Relaxed structures from a DFT study of EtOH adsorbed on bare C54-TiSi2(001)

They can include metastable forms and reference structures, such as a clean host or a free molecule. Learned potentials proposed many of the starting structures, and made any amorphous part.

A slab (64 Si and 32 Ti atoms), relaxed in optB88-vdW with the first 48 atoms held:
96
Lattice="12.6778 0 0 -1.7814 12.6219 0 0 0 27.2808" pbc="T T F"
Si 5.014 0.257 5.052
Ti 2.265 0.789 5.052
Si 12.195 1.321 5.052
Si 9.545 1.835 5.052
Ti 6.797 2.366 5.052
Si 4.05 2.899 5.052
Si 1.398 3.412 5.052
Ti 11.329 3.945 5.052
Si 8.581 4.476 5.052
Si 5.93 4.99 5.052
Ti 3.183 5.522 5.052
Si 0.434 6.054 5.052
Si 10.462 6.568 5.052
Ti 7.714 7.1 5.052
Si 4.966 7.632 5.052
Si 2.316 8.146 5.052
Ti -0.433 8.677 5.052
Si 9.498 9.21 5.052
Si 6.847 9.723 5.052
Ti 4.099 10.256 5.052
Si 1.351 10.787 5.052
Si -1.299 11.3 5.052
Ti 8.631 11.833 5.052
Si 5.883 12.365 5.052
Ti 0 0 7.201
Si 9.93 0.532 7.201
Si 7.279 1.046 7.201
Ti 4.532 1.578 7.201
Si 1.783 2.11 7.201
Si 11.811 2.623 7.201
Ti 9.063 3.156 7.201
Si 6.315 3.688 7.201
Si 3.665 4.201 7.201
Ti 0.916 4.733 7.201
Si 10.847 5.265 7.201
Si 8.196 5.779 7.201
Ti 5.448 6.311 7.201
Si 2.701 6.843 7.201
Si 0.049 7.357 7.201
Ti 9.98 7.889 7.201
Si 7.231 8.421 7.201
Si 4.581 8.934 7.201
Ti 1.834 9.466 7.201
Si -0.914 9.999 7.201
Si 9.113 10.512 7.201
Ti 6.364 11.045 7.201
Si 3.617 11.576 7.201
Si 0.966 12.089 7.201
Si 3.575 0.562 9.342
Si 8.129 2.134 9.34
Si 10.013 4.171 9.346
Ti -0.873 6.304 9.315
Si 9.04 6.865 9.346
Si 0.929 8.401 9.349
Si 2.759 10.517 9.329
Si 10.074 11.513 9.336
Si 7.186 12.134 9.329
Ti 4.55 12.62 9.34
Si 0.898 1.06 9.4
Ti 10.887 1.569 9.407
Si 5.464 2.561 9.355
Ti 2.717 3.152 9.367
Si -0.011 3.721 9.375
Ti 7.255 4.746 9.401
Si 4.553 5.219 9.355
Si 1.879 5.747 9.362
Si 6.389 7.373 9.38
Ti 3.665 7.866 9.438
Si 10.941 8.857 9.383
Si 5.438 10.063 9.442
Ti 0.021 11.042 9.445
Ti 8.178 9.476 9.472
Si 8.688 12 11.234
Ti 5.094 3.832 11.448
Ti 9.556 5.492 11.445
Ti 2.119 11.809 11.428
Ti 8.412 0.844 11.48
Si 3.197 1.741 11.48
Ti 0.512 2.489 11.513
Si 10.39 2.983 11.48
Si 7.864 3.37 11.48
Si 2.24 4.505 11.533
Si -0.425 5.117 11.537
Si 6.772 6.209 11.529
Si 4.184 6.27 11.529
Ti 1.476 7.084 11.467
Ti 5.775 8.666 11.505
Si 3.143 9.437 11.477
Si 0.603 9.53 11.496
Ti 10.541 10.181 11.507
Si -0.766 12.54 11.538
Si 5.693 1.103 11.59
Si 11.465 7.507 11.582
Si 8.956 7.963 11.56
Si 4.89 11.431 11.672
Si 7.914 9.942 12.238
